Relaxed structures: I4/mmm Ba2SnO4(001) on Fm-3m SrS(100)

1 cell of Ba2SnO4(001) on 1 of SrS(100), with [100] along [011]; the film is strained by +2.8% and +2.8% in the plane and −1.7% along its normal. The learned potential PET-MAD placed the film on the substrate, for up to three pairs of terminations. DFT then relaxed up to 6 Å on each side of the interface, with the rest of the substrate held and the rest of the film rigid, and the same atoms of each slab alone.

The interface (6 Ba, 12 O, 6 S, 3 Sn and 6 Sr atoms), relaxed in r2SCAN+rVV10:
33
Lattice="4.2603 0 0 0 4.2603 0 0 0 48" pbc="T T F"
S 0.004 0.003 6.583
Sr 2.134 2.133 6.629
Sr 0.005 0.004 9.57
S 2.133 2.134 9.586
S 0 0 12.593
Sr 2.13 2.13 12.593
Sr 0 0 15.605
S 2.13 2.13 15.605
Sr 2.131 2.129 18.589
S 0 4.259 18.64
S 2.131 2.128 21.552
Sr 0.001 4.258 21.707
O 0.002 4.257 24.311
Ba 2.132 2.127 24.557
O 0.002 2.127 26.387
Sn 0.002 4.257 26.358
O 2.132 4.257 26.387
Ba 2.132 2.127 28.262
O 0.002 4.257 28.404
O 2.132 2.127 30.844
Ba 0.003 4.257 30.995
O 0.002 2.127 32.89
Sn 2.133 2.127 32.889
O 2.135 4.257 32.889
Ba 0.003 4.257 34.783
O 2.132 2.127 34.933
O 0.001 0.003 37.361
Ba 2.127 2.125 37.514
Sn 0.003 0 39.405
O 0 2.13 39.403
O 2.132 4.258 39.404
Ba 2.134 2.126 41.288
O 4.257 0.001 41.421

The strained slab of I4/mmm Ba2SnO4(001) alone (6 Ba, 12 O and 3 Sn atoms), relaxed in r2SCAN+rVV10:
21
Lattice="4.2603 0 0 0 4.2603 0 0 0 30.24" pbc="T T F"
O 0.004 4.259 6.58
Ba 2.139 2.123 6.732
O 0.006 2.127 8.599
Sn 0.006 4.256 8.593
O 2.136 4.256 8.599
Ba 2.136 2.125 10.493
O 0.006 4.257 10.636
O 2.138 2.125 13.074
Ba 0.009 4.255 13.224
O 0.008 2.124 15.119
Sn 2.139 2.125 15.119
O 2.141 4.255 15.118
Ba 0.009 4.255 17.013
O 2.138 2.125 17.163
O 0.007 0.001 19.591
Ba 2.134 2.123 19.743
O 0.006 2.128 21.633
Sn 0.009 4.258 21.635
O 2.138 4.256 21.633
Ba 2.14 2.124 23.517
O 0.003 4.259 23.65
